Relaxed structures: Fm-3m SrO(100) on F-43m ZnS(110)

3 cells of SrO(100) on 2 of ZnS(110), with [011] along [1-10]; the film is strained by +4.3% and −1.7% in the plane and −0.6% along its normal. The learned potential PET-MAD placed the film on the substrate, for up to three pairs of terminations. DFT then relaxed up to 6 Å on each side of the interface, with the rest of the substrate held and the rest of the film rigid, and the same atoms of each slab alone.

The interface (21 O, 20 S, 21 Sr and 20 Zn atoms), relaxed in r2SCAN+rVV10:
82
Lattice="3.7975 0 0 0 10.7409 0 0 0 50.4" pbc="T T F"
S 3.796 4.121 7.6
S 3.796 9.491 7.6
Zn 1.896 3.067 8.165
Zn 1.896 8.438 8.165
Zn 0.002 5.366 9.54
Zn 0.002 10.737 9.54
S 1.9 1.343 9.642
S 1.9 6.714 9.642
Zn 1.9 2.696 11.548
S 0.001 4.047 11.499
Zn 1.9 8.066 11.548
S 0.001 9.418 11.499
Zn 0 0 13.419
S 1.899 1.343 13.419
Zn 0 5.37 13.419
S 1.899 6.713 13.419
Zn 1.899 2.685 15.317
S 0 4.028 15.317
Zn 1.899 8.056 15.317
S 0 9.398 15.317
Zn 0 0 17.216
S 1.899 1.343 17.216
Zn 0 5.37 17.216
S 1.899 6.713 17.216
Zn 1.899 2.685 19.115
S 0 4.028 19.115
Zn 1.899 8.056 19.115
S 0 9.398 19.115
Zn 0.002 0.044 20.951
S 1.901 1.387 21.04
S 1.901 6.653 20.96
Zn 0.002 5.307 21.103
Zn 1.901 7.989 22.832
S 0.003 9.345 22.793
Zn 1.903 2.799 22.92
S 0.005 4.085 23.114
Zn 0.003 0.307 24.234
S 1.901 6.748 24.708
S 1.902 1.353 24.825
Zn 0.003 5.566 25.23
O 0.003 5.175 27.16
Sr 1.902 3.324 27.367
Sr 1.903 7.213 27.518
Sr 1.901 10.651 27.558
O 0.003 1.677 27.705
O 0.004 8.863 27.682
O 1.902 3.527 29.988
Sr 0.004 5.242 30.001
O 1.903 7.003 30.029
Sr 0.003 1.694 30.076
Sr 0.003 8.864 30.099
O 1.902 10.627 30.089
O 0.004 1.683 32.607
Sr 1.902 3.473 32.607
O 0.004 5.263 32.607
Sr 1.902 7.053 32.607
O 0.004 8.843 32.607
Sr 1.902 10.633 32.607
Sr 0.004 1.683 35.168
O 1.902 3.473 35.168
Sr 0.004 5.263 35.168
O 1.902 7.053 35.168
Sr 0.004 8.843 35.168
O 1.902 10.633 35.168
O 0.004 1.683 37.728
Sr 1.902 3.473 37.728
O 0.004 5.263 37.728
Sr 1.902 7.053 37.728
O 0.004 8.843 37.728
Sr 1.902 10.633 37.728
Sr 0.004 1.685 40.289
O 1.899 3.474 40.291
Sr 0.004 5.265 40.289
O 1.899 7.054 40.291
Sr 0.004 8.846 40.289
O 1.899 10.635 40.291
O 0.002 1.677 42.75
Sr 1.901 3.473 42.814
O 0.002 5.257 42.75
Sr 1.901 7.053 42.814
O 0.002 8.838 42.75
Sr 1.901 10.633 42.814

The strained slab of Fm-3m SrO(100) alone (21 O and 21 Sr atoms), relaxed in r2SCAN+rVV10:
42
Lattice="3.7975 0 0 0 10.7409 0 0 0 28.8" pbc="T T F"
O 0.006 1.668 6.82
Sr 1.905 3.461 6.766
O 0.006 5.248 6.82
Sr 1.905 7.041 6.766
O 0.006 8.829 6.82
Sr 1.905 10.621 6.766
Sr 0.006 1.671 9.289
O 1.905 3.461 9.263
Sr 0.006 5.251 9.289
O 1.905 7.041 9.263
Sr 0.006 8.831 9.289
O 1.905 10.622 9.263
O 0.007 1.671 11.84
Sr 1.905 3.461 11.84
O 0.007 5.251 11.84
Sr 1.905 7.041 11.84
O 0.007 8.831 11.84
Sr 1.905 10.621 11.84
Sr 0.007 1.671 14.4
O 1.905 3.461 14.4
Sr 0.007 5.251 14.4
O 1.905 7.041 14.4
Sr 0.007 8.831 14.4
O 1.905 10.621 14.4
O 0.007 1.671 16.96
Sr 1.905 3.461 16.96
O 0.007 5.251 16.96
Sr 1.905 7.041 16.96
O 0.007 8.831 16.96
Sr 1.905 10.621 16.96
Sr 0.007 1.673 19.521
O 1.903 3.462 19.524
Sr 0.007 5.253 19.521
O 1.903 7.043 19.524
Sr 0.007 8.834 19.521
O 1.903 10.623 19.524
O 0.005 1.665 21.983
Sr 1.904 3.461 22.047
O 0.005 5.245 21.983
Sr 1.904 7.041 22.047
O 0.005 8.826 21.983
Sr 1.904 10.621 22.047
